Relaxed surfaces of Ho2TeSe2 (Fddd)

Miller indices refer to the conventional cell with roughly a = 12.0 Å, b = 8.2 Å, c = 24.2 Å. A slab's termination, or an adsorbate's site, needn't be the most stable one. Unless it was free, the lattice is the bulk crystal's, which may come from another functional.

A (013) slab (32 Ho, 32 Se and 16 Te atoms), relaxed in r2SCAN+rVV10:
80
Lattice="12.0443 0 0 0 17.2851 0 0 0 24.1911" pbc="T T F"
Te 1.449 1.371 7.289
Te 4.573 10.014 7.289
Te 7.48 1.448 7.549
Se 10.774 4.281 7.491
Te 10.587 10.09 7.549
Se 7.292 12.923 7.491
Se 4.255 4.135 7.807
Se 1.3 7.167 7.846
Se 7.74 7.378 7.813
Se 1.768 12.777 7.807
Se 4.723 15.809 7.846
Se 10.326 16.021 7.813
Ho 4.389 1.405 7.891
Ho 10.471 7 7.912
Ho 1.633 10.047 7.891
Ho 7.596 15.642 7.912
Ho 10.568 1.521 7.962
Ho 1.481 4.292 7.968
Ho 7.498 10.164 7.962
Ho 4.541 12.934 7.968
Ho 4.506 4.297 10.55
Ho 7.49 7.15 10.545
Te 4.49 7.354 10.544
Ho 1.516 12.94 10.55
Ho 10.576 15.793 10.545
Te 1.533 15.997 10.544
Se 4.665 1.422 10.612
Se 1.357 10.065 10.612
Se 10.375 1.392 10.69
Ho 7.521 1.545 10.663
Se 1.633 4.392 10.705
Ho 1.507 7.239 10.684
Se 7.692 10.034 10.69
Ho 10.545 10.188 10.663
Se 4.389 13.035 10.705
Ho 4.515 15.882 10.684
Se 7.346 4.331 10.755
Te 10.532 7.131 10.844
Se 10.721 12.974 10.755
Te 7.535 15.773 10.844
Te 10.532 4.398 13.347
Te 7.535 13.04 13.347
Se 7.346 7.197 13.436
Se 10.721 15.839 13.436
Ho 10.545 1.34 13.528
Se 7.692 1.494 13.501
Ho 1.507 4.289 13.507
Se 1.633 7.136 13.487
Ho 7.521 9.983 13.528
Se 10.375 10.136 13.501
Ho 4.515 12.932 13.507
Se 4.389 15.778 13.487
Se 1.357 1.463 13.579
Te 4.49 4.174 13.647
Ho 7.49 4.378 13.646
Ho 4.506 7.231 13.641
Se 4.665 10.106 13.579
Te 1.533 12.817 13.647
Ho 10.576 13.021 13.646
Ho 1.516 15.873 13.641
Ho 7.498 1.364 16.229
Ho 1.481 7.236 16.223
Ho 10.568 10.007 16.229
Ho 4.541 15.879 16.223
Ho 1.633 1.481 16.301
Se 1.3 4.362 16.345
Ho 10.471 4.528 16.279
Ho 4.389 10.123 16.301
Se 4.723 13.004 16.345
Ho 7.596 13.171 16.279
Se 7.74 4.15 16.378
Se 4.255 7.394 16.385
Se 10.326 12.792 16.378
Se 1.768 16.036 16.385
Te 10.587 1.438 16.642
Te 7.48 10.08 16.642
Se 10.774 7.247 16.7
Se 7.292 15.89 16.7
Te 4.573 1.514 16.902
Te 1.449 10.157 16.902

A (100) slab (16 Ho, 16 Se and 8 Te atoms), relaxed in r2SCAN+rVV10:
40
Lattice="8.155 0 0 -4.0775 12.2122 0 0 0 24.7068" pbc="T T F"
Se 2.898 1.168 7.478
Se 3.218 4.939 7.478
Te -0.98 9.127 7.694
Te 3.019 9.191 7.694
Se 7.243 1.159 8.016
Se -1.126 4.948 8.016
Ho 5.032 7.017 7.989
Ho -2.993 11.301 7.989
Ho 4.991 2.908 8.063
Ho 1.126 3.198 8.063
Se 5.137 7.178 10.73
Ho 3.023 9.099 10.668
Ho -0.984 9.22 10.668
Se -3.098 11.14 10.73
Ho 7.152 0.933 10.886
Ho -1.036 5.173 10.886
Te 4.948 3.037 10.972
Te 1.168 3.069 10.972
Se 0.963 7.175 10.976
Se 1.076 11.144 10.976
Se 7.079 1.069 13.73
Se -0.963 5.037 13.73
Te -1.168 9.143 13.735
Te 3.207 9.175 13.735
Ho 1.036 7.039 13.821
Ho 1.003 11.279 13.821
Se 3.098 1.072 13.977
Ho 0.984 2.992 14.039
Ho 5.132 3.114 14.039
Se 3.018 5.034 13.977
Ho -1.126 9.014 16.644
Ho 3.164 9.304 16.644
Ho 2.993 0.911 16.718
Ho 3.123 5.195 16.718
Se 1.126 7.265 16.691
Se 0.912 11.054 16.691
Te 5.136 3.021 17.013
Te 0.98 3.085 17.013
Se 4.937 7.274 17.229
Se -2.898 11.045 17.229

A (001) slab (8 Ho, 8 Se and 4 Te atoms), relaxed in r2SCAN+rVV10:
20
Lattice="7.2727 0 0 -2.7005 6.7528 0 0 0 25.6954" pbc="T T F"
Se 1.586 0.191 7.782
Se 4.337 3.185 7.782
Ho -0.675 1.688 8.015
Ho -2.025 5.065 9.644
Ho 2.961 1.688 9.724
Te 0.584 3.532 9.87
Te 2.638 6.598 9.87
Se 1.653 0.062 11.729
Se 4.269 3.315 11.729
Ho -0.675 1.688 12.034
Ho -2.025 5.065 13.661
Se 0.303 3.438 13.966
Se 2.919 6.691 13.966
Te 1.934 0.155 15.826
Te 3.988 3.221 15.826
Ho 1.611 5.065 15.972
Ho -0.675 1.688 16.052
Ho -2.025 5.065 17.681
Se 0.235 3.568 17.913
Se 2.987 6.562 17.913

A (012) slab (32 Ho, 32 Se and 16 Te atoms), relaxed in r2SCAN+rVV10:
80
Lattice="12.0443 0 0 6.0222 14.6848 0 0 0 28.5198" pbc="T T F"
Se 4.899 0.336 7.347
Se 10.155 0.542 7.745
Ho 7.407 0.285 8.121
Te 13.572 12.081 8.095
Te 7.481 12.577 8.068
Ho 10.562 12.594 8.402
Ho 16.491 12.59 8.471
Se 10.303 9.832 8.96
Se 7.239 6.955 9.128
Ho 7.577 9.685 9.136
Se 4.714 9.831 9.1
Te 4.551 4.086 9.595
Se 13.794 6.955 9.566
Ho 4.51 7.084 9.729
Te 10.533 4.386 9.778
Ho 13.657 4.289 10.096
Ho 7.448 4.458 10.201
Ho 10.511 1.388 10.365
Se 7.655 1.611 10.54
Se 1.324 1.462 10.554
Se 10.389 13.167 11.104
Se 16.736 13.257 11.11
Ho 7.553 13.377 11.085
Ho 10.572 10.349 11.636
Te 13.584 10.553 11.661
Ho 4.529 10.518 11.862
Te 7.54 10.427 11.987
Ho 13.568 7.576 12.258
Se 10.722 7.636 12.42
Se 4.396 7.709 12.397
Se 13.401 4.766 12.784
Ho 10.546 4.868 12.832
Se 7.69 4.741 12.894
Te 4.513 2.08 13.214
Ho 1.505 2.001 13.348
Ho 7.519 1.875 13.352
Te 10.531 1.893 13.412
Ho 10.556 13.767 13.867
Se 7.698 13.915 13.862
Se 13.386 13.849 14.055
Se 10.703 10.992 14.465
Se 16.39 10.926 14.658
Ho 13.532 11.074 14.653
Te 7.536 8.263 15.108
Ho 4.517 8.155 15.172
Ho 10.548 8.281 15.168
Te 13.553 8.076 15.306
Se 10.377 5.415 15.626
Ho 7.52 5.288 15.688
Se 4.666 5.39 15.736
Se 1.627 2.447 16.123
Se 7.345 2.52 16.099
Ho 4.498 2.58 16.262
Te 16.549 14.414 16.533
Ho 7.516 14.323 16.658
Te 10.505 14.287 16.859
Ho 13.517 14.492 16.884
Ho 16.536 11.464 17.435
Se 7.353 11.583 17.41
Se 13.699 11.673 17.416
Se 10.412 8.545 17.98
Se 4.698 8.694 17.966
Ho 7.555 8.768 18.155
Ho 10.619 5.698 18.319
Ho 4.41 5.867 18.424
Te 7.534 5.77 18.742
Ho 1.513 3.072 18.791
Te 13.515 6.069 18.925
Se 4.273 3.201 18.954
Se 1.308 0.325 19.42
Ho 10.489 0.471 19.384
Se 10.827 3.201 19.391
Se 7.763 0.324 19.56
Ho 7.597 12.251 20.048
Ho 13.526 12.247 20.118
Ho 10.659 9.871 20.399
Te 10.517 12.76 20.425
Te 16.608 12.264 20.452
Se 7.911 9.614 20.775
Se 13.167 9.82 21.173
